Relaxed structures from a DFT study of these cases:
- a 2-atom Ru cluster on Ir(111)
- a single Ru adatom on Ir(111)
- a 3-atom Ru cluster on Ir(111)
- a 4-atom Ru cluster on Ir(111)
- a 5-atom Ru cluster on Ir(111)
- a 6-atom Ru cluster on Ir(111)

They can include metastable forms and reference structures, such as a clean host or a free molecule. Learned potentials proposed many of the starting structures, and made any amorphous part.

A slab (Ir64Ru4), relaxed in PBEsol with the first 32 atoms held:
68
Lattice="10.834 0 0 5.417 9.3825 0 0 0 25.0764" pbc="T T F"
Ir 1.355 0.782 1.998
Ir 4.063 0.782 1.998
Ir 6.772 0.782 1.998
Ir 9.48 0.782 1.998
Ir 2.708 3.127 1.998
Ir 5.417 3.127 1.998
Ir 8.125 3.127 1.998
Ir 10.834 3.127 1.998
Ir 4.063 5.473 1.998
Ir 6.772 5.473 1.998
Ir 9.48 5.473 1.998
Ir 12.188 5.473 1.998
Ir 5.417 7.819 1.998
Ir 8.125 7.819 1.998
Ir 10.834 7.819 1.998
Ir 13.542 7.819 1.998
Ir 2.708 1.564 4.21
Ir 5.417 1.564 4.21
Ir 8.125 1.564 4.21
Ir 10.834 1.564 4.21
Ir 4.063 3.909 4.21
Ir 6.772 3.909 4.21
Ir 9.48 3.909 4.21
Ir 12.189 3.909 4.21
Ir 5.417 6.255 4.21
Ir 8.125 6.255 4.21
Ir 10.834 6.255 4.21
Ir 13.542 6.255 4.21
Ir 6.772 8.601 4.21
Ir 9.48 8.601 4.21
Ir 12.188 8.601 4.21
Ir 14.897 8.601 4.21
Ir -0.001 -0.001 6.389
Ir 8.127 -0.001 6.389
Ir 4.063 2.346 6.388
Ir 6.783 2.354 6.404
Ir 9.48 2.359 6.394
Ir 12.177 2.354 6.404
Ir 5.43 4.697 6.404
Ir 8.126 4.692 6.385
Ir 10.834 4.692 6.385
Ir 13.53 4.697 6.404
Ir 4.063 7.038 6.389
Ir 6.783 7.03 6.394
Ir 9.48 7.036 6.385
Ir 12.177 7.03 6.394
Ir 8.127 9.369 6.404
Ir 10.833 9.369 6.404
Ir 9.48 5.473 8.515
Ir 1.351 0.78 8.562
Ir 4.063 0.8 8.569
Ir 6.775 0.78 8.562
Ir 9.48 0.774 8.557
Ir 2.724 3.119 8.569
Ir 5.402 3.119 8.569
Ir 8.108 3.062 8.624
Ir 10.852 3.062 8.624
Ir 4.063 5.477 8.562
Ir 6.706 5.491 8.624
Ir 12.254 5.491 8.624
Ir 5.411 7.823 8.557
Ir 13.549 7.822 8.557
Ir 8.078 7.867 8.624
Ir 10.882 7.867 8.624
Ru 8.151 4.706 10.521
Ru 10.809 4.705 10.521
Ru 9.479 7.008 10.521
Ru 9.478 5.472 12.31

A slab (Ir64Ru5, net moment 7.5 μB), relaxed in r2SCAN+rVV10 with the first 32 atoms held:
69
Lattice="10.8442 0 0 5.4221 9.3913 0 0 0 25.1" pbc="T T F"
Ir 1.356 0.783 2
Ir 4.067 0.783 2
Ir 6.778 0.783 2
Ir 9.489 0.783 2
Ir 2.711 3.13 2
Ir 5.422 3.13 2
Ir 8.133 3.13 2
Ir 10.844 3.13 2
Ir 4.067 5.478 2
Ir 6.778 5.478 2
Ir 9.489 5.478 2
Ir 12.2 5.478 2
Ir 5.422 7.826 2
Ir 8.133 7.826 2
Ir 10.844 7.826 2
Ir 13.555 7.826 2
Ir 2.711 1.565 4.214
Ir 5.422 1.565 4.214
Ir 8.133 1.565 4.214
Ir 10.844 1.565 4.214
Ir 4.067 3.913 4.214
Ir 6.778 3.913 4.214
Ir 9.489 3.913 4.214
Ir 12.2 3.913 4.214
Ir 5.422 6.261 4.214
Ir 8.133 6.261 4.214
Ir 10.844 6.261 4.214
Ir 13.555 6.261 4.214
Ir 6.778 8.609 4.214
Ir 9.489 8.609 4.214
Ir 12.2 8.609 4.214
Ir 14.911 8.609 4.214
Ir 0.006 0.003 6.396
Ir 1.354 2.347 6.403
Ir 4.059 2.334 6.4
Ir 6.781 2.342 6.39
Ir 9.494 2.351 6.396
Ir 5.421 4.695 6.387
Ir 8.146 4.7 6.401
Ir 10.844 4.698 6.405
Ir 13.54 4.696 6.4
Ir 9.49 7.044 6.412
Ir 12.193 7.042 6.4
Ir 14.908 7.05 6.39
Ir 6.788 7.052 6.401
Ir 8.135 9.389 6.405
Ir 10.84 9.386 6.401
Ir 13.548 9.387 6.414
Ir 1.33 0.794 8.633
Ir 6.819 0.82 8.617
Ir 9.501 0.789 8.573
Ir 4.074 0.856 8.626
Ir 2.72 3.136 8.576
Ir 5.427 3.15 8.57
Ir 8.119 3.116 8.572
Ir 10.841 3.103 8.633
Ir 9.424 5.428 8.629
Ir 12.266 5.448 8.626
Ir 4.085 5.473 8.57
Ir 6.751 5.463 8.566
Ir 5.402 7.821 8.572
Ir 8.057 7.795 8.63
Ir 10.868 7.84 8.569
Ir 13.608 7.843 8.617
Ru 10.849 4.884 10.626
Ru 9.567 7.088 10.607
Ru 8.299 9.302 10.626
Ru 12.126 7.059 10.655
Ru 10.821 9.319 10.655

A slab (Ir64Ru5), relaxed in r2SCAN+rVV10 with the first 32 atoms held:
69
Lattice="10.8442 0 0 5.4221 9.3913 0 0 0 25.1" pbc="T T F"
Ir 1.356 0.783 2
Ir 4.067 0.783 2
Ir 6.778 0.783 2
Ir 9.489 0.783 2
Ir 2.711 3.13 2
Ir 5.422 3.13 2
Ir 8.133 3.13 2
Ir 10.844 3.13 2
Ir 4.067 5.478 2
Ir 6.778 5.478 2
Ir 9.489 5.478 2
Ir 12.2 5.478 2
Ir 5.422 7.826 2
Ir 8.133 7.826 2
Ir 10.844 7.826 2
Ir 13.555 7.826 2
Ir 2.711 1.565 4.214
Ir 5.422 1.565 4.214
Ir 8.133 1.565 4.214
Ir 10.844 1.565 4.214
Ir 4.067 3.913 4.214
Ir 6.778 3.913 4.214
Ir 9.489 3.913 4.214
Ir 12.2 3.913 4.214
Ir 5.422 6.261 4.214
Ir 8.133 6.261 4.214
Ir 10.844 6.261 4.214
Ir 13.555 6.261 4.214
Ir 6.778 8.609 4.214
Ir 9.489 8.609 4.214
Ir 12.2 8.609 4.214
Ir 14.911 8.609 4.214
Ir 2.706 0.005 6.4
Ir 5.422 -0.001 6.384
Ir 8.138 0.005 6.4
Ir 10.844 0.011 6.412
Ir 4.061 2.349 6.405
Ir 6.783 2.349 6.405
Ir 9.491 2.352 6.407
Ir 12.198 2.352 6.407
Ir 5.422 4.693 6.4
Ir 8.139 4.689 6.411
Ir 10.844 4.69 6.408
Ir 13.55 4.689 6.411
Ir 4.066 7.041 6.393
Ir 6.778 7.041 6.393
Ir 9.489 7.039 6.389
Ir 12.199 7.039 6.389
Ir 1.361 0.706 8.641
Ir 9.483 0.706 8.641
Ir 4.069 0.774 8.616
Ir 6.776 0.774 8.615
Ir 5.422 3.134 8.583
Ir 10.844 3.153 8.582
Ir 4.08 5.489 8.58
Ir 6.765 5.489 8.58
Ir 9.476 5.51 8.621
Ir 12.213 5.51 8.621
Ir 5.422 7.799 8.568
Ir 8.147 7.806 8.57
Ir 10.844 7.832 8.558
Ir 13.541 7.806 8.57
Ir 2.774 3.157 8.654
Ir 8.07 3.157 8.654
Ru 10.845 1.671 10.639
Ru 2.559 1.649 10.669
Ru 8.286 1.649 10.669
Ru 9.553 3.857 10.67
Ru 12.136 3.857 10.67

A slab (Ir64Ru5, net moment 3 μB), relaxed in r2SCAN+rVV10 with the first 32 atoms held:
69
Lattice="10.8442 0 0 5.4221 9.3913 0 0 0 25.1" pbc="T T F"
Ir 1.356 0.783 2
Ir 4.067 0.783 2
Ir 6.778 0.783 2
Ir 9.489 0.783 2
Ir 2.711 3.13 2
Ir 5.422 3.13 2
Ir 8.133 3.13 2
Ir 10.844 3.13 2
Ir 4.067 5.478 2
Ir 6.778 5.478 2
Ir 9.489 5.478 2
Ir 12.2 5.478 2
Ir 5.422 7.826 2
Ir 8.133 7.826 2
Ir 10.844 7.826 2
Ir 13.555 7.826 2
Ir 2.711 1.565 4.214
Ir 5.422 1.565 4.214
Ir 8.133 1.565 4.214
Ir 10.844 1.565 4.214
Ir 4.067 3.913 4.214
Ir 6.778 3.913 4.214
Ir 9.489 3.913 4.214
Ir 12.2 3.913 4.214
Ir 5.422 6.261 4.214
Ir 8.133 6.261 4.214
Ir 10.844 6.261 4.214
Ir 13.555 6.261 4.214
Ir 6.778 8.609 4.214
Ir 9.489 8.609 4.214
Ir 12.2 8.609 4.214
Ir 14.911 8.609 4.214
Ir 0.001 0.001 6.417
Ir 2.71 0.001 6.417
Ir 4.067 2.344 6.386
Ir 9.488 2.344 6.386
Ir 6.777 2.353 6.389
Ir 12.2 2.354 6.381
Ir 5.416 4.698 6.414
Ir 8.139 4.698 6.414
Ir 10.842 4.704 6.393
Ir 13.558 4.704 6.393
Ir 4.066 7.043 6.397
Ir 6.777 7.043 6.404
Ir 9.488 7.043 6.398
Ir 12.199 7.03 6.415
Ir 10.845 9.379 6.391
Ir 13.554 9.379 6.39
Ir 2.756 3.103 8.505
Ir 10.798 3.103 8.505
Ir 6.777 0.783 8.564
Ir 5.452 3.117 8.579
Ir 8.102 3.117 8.579
Ir 6.777 5.477 8.581
Ir 9.473 5.49 8.65
Ir 12.199 5.519 8.634
Ir 5.418 7.801 8.582
Ir 8.136 7.801 8.582
Ir 10.839 7.849 8.573
Ir 13.559 7.849 8.573
Ir 1.355 0.759 8.651
Ir 4.068 0.769 8.654
Ir 9.487 0.769 8.653
Ir 4.081 5.49 8.65
Ru 2.554 1.908 10.692
Ru 11.002 1.908 10.693
Ru 11.003 4.35 10.652
Ru 2.551 4.35 10.653
Ru 12.198 3.162 12.492

A slab (Ir64Ru5), relaxed in RPBE with the first 32 atoms held:
69
Lattice="10.9924 0 0 5.4962 9.5197 0 0 0 25.4431" pbc="T T F"
Ir 1.375 0.794 2.027
Ir 4.122 0.794 2.027
Ir 6.871 0.794 2.027
Ir 9.619 0.794 2.027
Ir 2.748 3.173 2.027
Ir 5.496 3.173 2.027
Ir 8.244 3.173 2.027
Ir 10.992 3.173 2.027
Ir 4.122 5.553 2.027
Ir 6.871 5.553 2.027
Ir 9.619 5.553 2.027
Ir 12.367 5.553 2.027
Ir 5.496 7.933 2.027
Ir 8.244 7.933 2.027
Ir 10.992 7.933 2.027
Ir 13.74 7.933 2.027
Ir 2.748 1.586 4.272
Ir 5.496 1.586 4.272
Ir 8.244 1.586 4.272
Ir 10.992 1.586 4.272
Ir 4.122 3.966 4.272
Ir 6.871 3.966 4.272
Ir 9.619 3.966 4.272
Ir 12.367 3.966 4.272
Ir 5.496 6.347 4.272
Ir 8.244 6.347 4.272
Ir 10.992 6.347 4.272
Ir 13.74 6.347 4.272
Ir 6.871 8.727 4.272
Ir 9.619 8.727 4.272
Ir 12.367 8.727 4.272
Ir 15.115 8.727 4.272
Ir 2.74 0.004 6.485
Ir 5.496 0.002 6.477
Ir 8.252 0.005 6.485
Ir 10.992 0.012 6.497
Ir 4.113 2.385 6.487
Ir 6.88 2.385 6.487
Ir 9.62 2.382 6.492
Ir 12.365 2.382 6.492
Ir 10.993 4.75 6.49
Ir 5.496 4.758 6.48
Ir 8.252 4.755 6.497
Ir 13.733 4.755 6.497
Ir 4.121 7.137 6.474
Ir 6.871 7.137 6.474
Ir 9.62 7.13 6.475
Ir 12.365 7.131 6.475
Ir 4.116 0.79 8.733
Ir 6.877 0.79 8.733
Ir 5.496 3.175 8.689
Ir 10.992 3.19 8.681
Ir 4.138 5.566 8.689
Ir 6.855 5.566 8.689
Ir 5.496 7.912 8.678
Ir 8.26 7.907 8.682
Ir 10.992 7.942 8.671
Ir 13.725 7.908 8.682
Ir 1.39 0.708 8.773
Ir 9.603 0.708 8.773
Ir 2.822 3.203 8.766
Ir 8.17 3.203 8.766
Ir 9.608 5.582 8.753
Ir 12.377 5.582 8.753
Ru 2.569 1.704 10.821
Ru 8.423 1.704 10.821
Ru 10.993 1.694 10.778
Ru 9.69 3.884 10.793
Ru 12.295 3.885 10.793

A slab (Ir64Ru5), relaxed in PBEsol with the first 32 atoms held:
69
Lattice="10.834 0 0 5.417 9.3825 0 0 0 25.0764" pbc="T T F"
Ir 1.355 0.782 1.998
Ir 4.063 0.782 1.998
Ir 6.772 0.782 1.998
Ir 9.48 0.782 1.998
Ir 2.708 3.127 1.998
Ir 5.417 3.127 1.998
Ir 8.125 3.127 1.998
Ir 10.834 3.127 1.998
Ir 4.063 5.473 1.998
Ir 6.772 5.473 1.998
Ir 9.48 5.473 1.998
Ir 12.188 5.473 1.998
Ir 5.417 7.819 1.998
Ir 8.125 7.819 1.998
Ir 10.834 7.819 1.998
Ir 13.542 7.819 1.998
Ir 2.708 1.564 4.21
Ir 5.417 1.564 4.21
Ir 8.125 1.564 4.21
Ir 10.834 1.564 4.21
Ir 4.063 3.909 4.21
Ir 6.772 3.909 4.21
Ir 9.48 3.909 4.21
Ir 12.189 3.909 4.21
Ir 5.417 6.255 4.21
Ir 8.125 6.255 4.21
Ir 10.834 6.255 4.21
Ir 13.542 6.255 4.21
Ir 6.772 8.601 4.21
Ir 9.48 8.601 4.21
Ir 12.188 8.601 4.21
Ir 14.897 8.601 4.21
Ir 2.704 0.003 6.394
Ir 5.417 0.002 6.391
Ir 8.13 0.003 6.394
Ir 10.834 0.009 6.401
Ir 1.355 2.347 6.403
Ir 4.056 2.35 6.399
Ir 6.778 2.35 6.399
Ir 9.479 2.347 6.403
Ir 5.417 4.69 6.395
Ir 8.134 4.689 6.407
Ir 10.834 4.685 6.402
Ir 13.534 4.689 6.407
Ir 4.061 7.035 6.387
Ir 6.773 7.035 6.387
Ir 9.482 7.03 6.387
Ir 12.186 7.03 6.387
Ir 10.834 3.142 8.548
Ir 1.364 0.701 8.634
Ir 9.471 0.701 8.634
Ir 4.053 0.782 8.618
Ir 6.781 0.782 8.618
Ir 5.417 3.13 8.573
Ir 2.775 3.155 8.633
Ir 8.06 3.155 8.633
Ir 4.075 5.483 8.57
Ir 6.759 5.483 8.57
Ir 9.47 5.502 8.637
Ir 12.198 5.502 8.637
Ir 5.417 7.798 8.558
Ir 8.139 7.797 8.563
Ir 10.834 7.827 8.553
Ir 13.529 7.797 8.563
Ru 2.522 1.682 10.649
Ru 8.311 1.681 10.649
Ru 10.834 1.661 10.609
Ru 9.553 3.825 10.62
Ru 12.115 3.825 10.62

A slab (Ir64Ru5, net moment 1.8 μB), relaxed in RPBE with the first 32 atoms held:
69
Lattice="10.9924 0 0 5.4962 9.5197 0 0 0 25.4431" pbc="T T F"
Ir 1.375 0.794 2.027
Ir 4.122 0.794 2.027
Ir 6.871 0.794 2.027
Ir 9.619 0.794 2.027
Ir 2.748 3.173 2.027
Ir 5.496 3.173 2.027
Ir 8.244 3.173 2.027
Ir 10.992 3.173 2.027
Ir 4.122 5.553 2.027
Ir 6.871 5.553 2.027
Ir 9.619 5.553 2.027
Ir 12.367 5.553 2.027
Ir 5.496 7.933 2.027
Ir 8.244 7.933 2.027
Ir 10.992 7.933 2.027
Ir 13.74 7.933 2.027
Ir 2.748 1.586 4.272
Ir 5.496 1.586 4.272
Ir 8.244 1.586 4.272
Ir 10.992 1.586 4.272
Ir 4.122 3.966 4.272
Ir 6.871 3.966 4.272
Ir 9.619 3.966 4.272
Ir 12.367 3.966 4.272
Ir 5.496 6.347 4.272
Ir 8.244 6.347 4.272
Ir 10.992 6.347 4.272
Ir 13.74 6.347 4.272
Ir 6.871 8.727 4.272
Ir 9.619 8.727 4.272
Ir 12.367 8.727 4.272
Ir 15.115 8.727 4.272
Ir 0.003 0.002 6.502
Ir 2.746 0.002 6.502
Ir 4.121 2.378 6.473
Ir 6.87 2.385 6.471
Ir 9.62 2.378 6.473
Ir 12.367 2.389 6.471
Ir 5.49 4.762 6.497
Ir 8.251 4.762 6.497
Ir 10.99 4.767 6.481
Ir 13.743 4.768 6.481
Ir 4.122 7.139 6.481
Ir 6.87 7.139 6.487
Ir 9.618 7.139 6.481
Ir 12.367 7.124 6.5
Ir 10.993 9.508 6.474
Ir 13.74 9.508 6.474
Ir 2.796 3.142 8.623
Ir 10.945 3.141 8.623
Ir 6.87 0.793 8.675
Ir 5.531 3.16 8.69
Ir 8.21 3.16 8.69
Ir 6.87 5.551 8.692
Ir 5.492 7.905 8.693
Ir 8.248 7.905 8.693
Ir 10.987 7.958 8.684
Ir 13.746 7.958 8.685
Ir 1.374 0.768 8.772
Ir 4.122 0.779 8.771
Ir 9.619 0.779 8.771
Ir 4.137 5.565 8.768
Ir 9.604 5.565 8.768
Ir 12.367 5.597 8.756
Ru 2.588 1.938 10.842
Ru 11.153 1.939 10.843
Ru 2.586 4.404 10.796
Ru 11.155 4.404 10.796
Ru 12.366 3.207 12.663

A slab (Ir64Ru5, net moment 1.1 μB), relaxed in PBEsol with the first 32 atoms held:
69
Lattice="10.834 0 0 5.417 9.3825 0 0 0 25.0764" pbc="T T F"
Ir 1.355 0.782 1.998
Ir 4.063 0.782 1.998
Ir 6.772 0.782 1.998
Ir 9.48 0.782 1.998
Ir 2.708 3.127 1.998
Ir 5.417 3.127 1.998
Ir 8.125 3.127 1.998
Ir 10.834 3.127 1.998
Ir 4.063 5.473 1.998
Ir 6.772 5.473 1.998
Ir 9.48 5.473 1.998
Ir 12.188 5.473 1.998
Ir 5.417 7.819 1.998
Ir 8.125 7.819 1.998
Ir 10.834 7.819 1.998
Ir 13.542 7.819 1.998
Ir 2.708 1.564 4.21
Ir 5.417 1.564 4.21
Ir 8.125 1.564 4.21
Ir 10.834 1.564 4.21
Ir 4.063 3.909 4.21
Ir 6.772 3.909 4.21
Ir 9.48 3.909 4.21
Ir 12.189 3.909 4.21
Ir 5.417 6.255 4.21
Ir 8.125 6.255 4.21
Ir 10.834 6.255 4.21
Ir 13.542 6.255 4.21
Ir 6.772 8.601 4.21
Ir 9.48 8.601 4.21
Ir 12.188 8.601 4.21
Ir 14.897 8.601 4.21
Ir 0 0.001 6.411
Ir 2.709 0.001 6.412
Ir 4.066 2.342 6.384
Ir 9.477 2.342 6.384
Ir 6.771 2.351 6.385
Ir 12.188 2.352 6.376
Ir 5.412 4.693 6.41
Ir 8.131 4.693 6.41
Ir 10.831 4.701 6.389
Ir 13.546 4.701 6.389
Ir 4.063 7.036 6.394
Ir 6.771 7.035 6.4
Ir 9.48 7.036 6.395
Ir 12.188 7.026 6.408
Ir 10.835 9.372 6.387
Ir 13.542 9.372 6.387
Ir 2.748 3.096 8.491
Ir 10.795 3.096 8.491
Ir 1.354 0.758 8.64
Ir 4.061 0.77 8.648
Ir 6.771 0.782 8.555
Ir 9.482 0.77 8.648
Ir 5.447 3.115 8.574
Ir 8.096 3.115 8.573
Ir 4.076 5.484 8.645
Ir 6.771 5.47 8.572
Ir 9.466 5.484 8.646
Ir 12.189 5.518 8.624
Ir 5.414 7.793 8.572
Ir 8.129 7.793 8.572
Ir 10.829 7.841 8.564
Ir 13.547 7.841 8.564
Ru 2.549 4.339 10.631
Ru 10.994 4.339 10.63
Ru 2.55 1.912 10.678
Ru 10.993 1.912 10.678
Ru 12.188 3.162 12.463

A slab (Ir64Ru6, net moment 1.2 μB), relaxed in r2SCAN+rVV10 with the first 32 atoms held:
70
Lattice="10.8442 0 0 5.4221 9.3913 0 0 0 25.1" pbc="T T F"
Ir 1.356 0.783 2
Ir 4.067 0.783 2
Ir 6.778 0.783 2
Ir 9.489 0.783 2
Ir 2.711 3.13 2
Ir 5.422 3.13 2
Ir 8.133 3.13 2
Ir 10.844 3.13 2
Ir 4.067 5.478 2
Ir 6.778 5.478 2
Ir 9.489 5.478 2
Ir 12.2 5.478 2
Ir 5.422 7.826 2
Ir 8.133 7.826 2
Ir 10.844 7.826 2
Ir 13.555 7.826 2
Ir 2.711 1.565 4.214
Ir 5.422 1.565 4.214
Ir 8.133 1.565 4.214
Ir 10.844 1.565 4.214
Ir 4.067 3.913 4.214
Ir 6.778 3.913 4.214
Ir 9.489 3.913 4.214
Ir 12.2 3.913 4.214
Ir 5.422 6.261 4.214
Ir 8.133 6.261 4.214
Ir 10.844 6.261 4.214
Ir 13.555 6.261 4.214
Ir 6.778 8.609 4.214
Ir 9.489 8.609 4.214
Ir 12.2 8.609 4.214
Ir 14.911 8.609 4.214
Ir 0.003 0.002 6.406
Ir 2.709 0 6.404
Ir 5.415 0.013 6.398
Ir 8.142 0.014 6.398
Ir 1.355 2.346 6.404
Ir 4.064 2.346 6.404
Ir 9.49 2.346 6.407
Ir 6.777 2.352 6.402
Ir 2.719 4.683 6.398
Ir 5.426 4.693 6.402
Ir 8.129 4.693 6.402
Ir 10.836 4.683 6.398
Ir 4.083 7.044 6.398
Ir 6.777 7.046 6.407
Ir 9.473 7.042 6.398
Ir 12.2 7.044 6.388
Ir 1.361 0.786 8.558
Ir 4.138 0.755 8.631
Ir 6.778 0.772 8.576
Ir 9.417 0.751 8.636
Ir 5.442 3.142 8.636
Ir 8.11 3.144 8.64
Ir 2.724 3.207 8.631
Ir 10.831 3.209 8.627
Ir 4.058 5.484 8.576
Ir 6.778 5.451 8.64
Ir 9.498 5.484 8.575
Ir 12.201 5.501 8.566
Ir 5.359 7.78 8.636
Ir 8.195 7.775 8.627
Ir 10.865 7.815 8.567
Ir 13.534 7.814 8.567
Ru 2.627 0.043 10.622
Ru 0.092 0.053 10.623
Ru 1.352 2.253 10.622
Ru 9.628 2.261 10.643
Ru 6.773 7.207 10.643
Ru 3.915 2.26 10.654

A slab (Ir64Ru6, net moment 0.2 μB), relaxed in r2SCAN+rVV10 with the first 32 atoms held:
70
Lattice="10.8442 0 0 5.4221 9.3913 0 0 0 25.1" pbc="T T F"
Ir 1.356 0.783 2
Ir 4.067 0.783 2
Ir 6.778 0.783 2
Ir 9.489 0.783 2
Ir 2.711 3.13 2
Ir 5.422 3.13 2
Ir 8.133 3.13 2
Ir 10.844 3.13 2
Ir 4.067 5.478 2
Ir 6.778 5.478 2
Ir 9.489 5.478 2
Ir 12.2 5.478 2
Ir 5.422 7.826 2
Ir 8.133 7.826 2
Ir 10.844 7.826 2
Ir 13.555 7.826 2
Ir 2.711 1.565 4.214
Ir 5.422 1.565 4.214
Ir 8.133 1.565 4.214
Ir 10.844 1.565 4.214
Ir 4.067 3.913 4.214
Ir 6.778 3.913 4.214
Ir 9.489 3.913 4.214
Ir 12.2 3.913 4.214
Ir 5.422 6.261 4.214
Ir 8.133 6.261 4.214
Ir 10.844 6.261 4.214
Ir 13.555 6.261 4.214
Ir 6.778 8.609 4.214
Ir 9.489 8.609 4.214
Ir 12.2 8.609 4.214
Ir 14.911 8.609 4.214
Ir 2.706 0.005 6.399
Ir 5.421 -0.001 6.382
Ir 8.137 0.005 6.399
Ir 10.844 0.009 6.415
Ir 4.059 2.349 6.4
Ir 6.784 2.349 6.399
Ir 9.494 2.351 6.406
Ir 12.193 2.35 6.408
Ir 5.421 4.693 6.393
Ir 8.141 4.691 6.415
Ir 10.843 4.689 6.408
Ir 13.546 4.69 6.416
Ir 6.78 7.045 6.395
Ir 9.491 7.037 6.399
Ir 12.197 7.037 6.4
Ir 14.908 7.044 6.393
Ir 1.366 0.71 8.646
Ir 4.074 0.78 8.614
Ir 6.773 0.78 8.613
Ir 5.421 3.135 8.577
Ir 10.84 3.128 8.578
Ir 4.085 5.489 8.572
Ir 6.758 5.487 8.571
Ir 9.431 5.524 8.646
Ir 5.42 7.804 8.571
Ir 8.133 7.826 8.578
Ir 10.845 7.834 8.614
Ir 13.559 7.823 8.577
Ir 9.481 0.714 8.656
Ir 2.771 3.156 8.655
Ir 8.07 3.158 8.656
Ir 12.252 5.517 8.655
Ru 2.582 1.646 10.672
Ru 8.273 1.646 10.673
Ru 10.856 1.669 10.661
Ru 9.585 3.871 10.661
Ru 12.102 3.856 10.666
Ru 10.849 6.109 10.672

A slab (Ir64Ru6, net moment 8.4 μB), relaxed in r2SCAN+rVV10 with the first 32 atoms held:
70
Lattice="10.8442 0 0 5.4221 9.3913 0 0 0 25.1" pbc="T T F"
Ir 1.356 0.783 2
Ir 4.067 0.783 2
Ir 6.778 0.783 2
Ir 9.489 0.783 2
Ir 2.711 3.13 2
Ir 5.422 3.13 2
Ir 8.133 3.13 2
Ir 10.844 3.13 2
Ir 4.067 5.478 2
Ir 6.778 5.478 2
Ir 9.489 5.478 2
Ir 12.2 5.478 2
Ir 5.422 7.826 2
Ir 8.133 7.826 2
Ir 10.844 7.826 2
Ir 13.555 7.826 2
Ir 2.711 1.565 4.214
Ir 5.422 1.565 4.214
Ir 8.133 1.565 4.214
Ir 10.844 1.565 4.214
Ir 4.067 3.913 4.214
Ir 6.778 3.913 4.214
Ir 9.489 3.913 4.214
Ir 12.2 3.913 4.214
Ir 5.422 6.261 4.214
Ir 8.133 6.261 4.214
Ir 10.844 6.261 4.214
Ir 13.555 6.261 4.214
Ir 6.778 8.609 4.214
Ir 9.489 8.609 4.214
Ir 12.2 8.609 4.214
Ir 14.911 8.609 4.214
Ir 0 -0.001 6.405
Ir 4.074 2.339 6.383
Ir 6.781 2.345 6.396
Ir 9.491 2.348 6.409
Ir 1.363 2.352 6.413
Ir 2.722 4.689 6.395
Ir 5.434 4.694 6.383
Ir 8.141 4.696 6.403
Ir 10.849 4.697 6.389
Ir 4.066 7.034 6.413
Ir 6.779 7.043 6.404
Ir 9.485 7.046 6.385
Ir 12.201 7.038 6.389
Ir 8.134 9.39 6.404
Ir 10.847 9.384 6.403
Ir 13.556 9.388 6.41
Ir 1.355 0.766 8.584
Ir 4.062 0.814 8.578
Ir 6.779 0.787 8.626
Ir 9.489 0.782 8.581
Ir 2.729 3.094 8.644
Ir 5.417 3.134 8.563
Ir 8.13 3.127 8.626
Ir 10.82 3.098 8.649
Ir 4.107 5.481 8.644
Ir 6.748 5.467 8.578
Ir 9.466 5.462 8.555
Ir 12.238 5.456 8.56
Ir 5.436 7.834 8.583
Ir 8.1 7.845 8.618
Ir 10.847 7.854 8.556
Ir 13.571 7.863 8.649
Ru 9.625 6.965 10.611
Ru 12.204 4.02 10.658
Ru 13.463 6.202 10.658
Ru 9.802 4.414 10.784
Ru 11.923 8.086 10.784
Ru 11.402 5.937 12.108

A slab (Ir64Ru6, net moment 9 μB), relaxed in r2SCAN+rVV10 with the first 32 atoms held:
70
Lattice="10.8442 0 0 5.4221 9.3913 0 0 0 25.1" pbc="T T F"
Ir 1.356 0.783 2
Ir 4.067 0.783 2
Ir 6.778 0.783 2
Ir 9.489 0.783 2
Ir 2.711 3.13 2
Ir 5.422 3.13 2
Ir 8.133 3.13 2
Ir 10.844 3.13 2
Ir 4.067 5.478 2
Ir 6.778 5.478 2
Ir 9.489 5.478 2
Ir 12.2 5.478 2
Ir 5.422 7.826 2
Ir 8.133 7.826 2
Ir 10.844 7.826 2
Ir 13.555 7.826 2
Ir 2.711 1.565 4.214
Ir 5.422 1.565 4.214
Ir 8.133 1.565 4.214
Ir 10.844 1.565 4.214
Ir 4.067 3.913 4.214
Ir 6.778 3.913 4.214
Ir 9.489 3.913 4.214
Ir 12.2 3.913 4.214
Ir 5.422 6.261 4.214
Ir 8.133 6.261 4.214
Ir 10.844 6.261 4.214
Ir 13.555 6.261 4.214
Ir 6.778 8.609 4.214
Ir 9.489 8.609 4.214
Ir 12.2 8.609 4.214
Ir 14.911 8.609 4.214
Ir 4.062 2.346 6.39
Ir 9.493 2.346 6.39
Ir 6.778 2.358 6.386
Ir 12.199 2.358 6.417
Ir 2.713 4.693 6.398
Ir 5.419 4.703 6.406
Ir 8.136 4.703 6.406
Ir 10.842 4.693 6.399
Ir 4.071 7.045 6.391
Ir 6.777 7.047 6.4
Ir 9.484 7.045 6.392
Ir 12.199 7.032 6.392
Ir 5.421 9.385 6.414
Ir 8.133 9.385 6.414
Ir 10.844 9.388 6.399
Ir 13.554 9.388 6.398
Ir 1.355 0.771 8.583
Ir 4.055 0.8 8.581
Ir 6.777 0.805 8.619
Ir 9.498 0.8 8.581
Ir 2.73 3.064 8.638
Ir 5.437 3.116 8.569
Ir 8.118 3.117 8.569
Ir 10.824 3.065 8.638
Ir 4.129 5.48 8.627
Ir 6.778 5.467 8.572
Ir 9.427 5.481 8.63
Ir 12.201 5.471 8.55
Ir 5.427 7.83 8.632
Ir 8.126 7.831 8.629
Ir 10.848 7.848 8.575
Ir 13.55 7.848 8.572
Ru 10.942 4.739 10.612
Ru 13.466 4.74 10.611
Ru 12.201 8.458 10.667
Ru 10.055 6.997 10.772
Ru 14.352 7 10.763
Ru 12.208 6.36 12.072
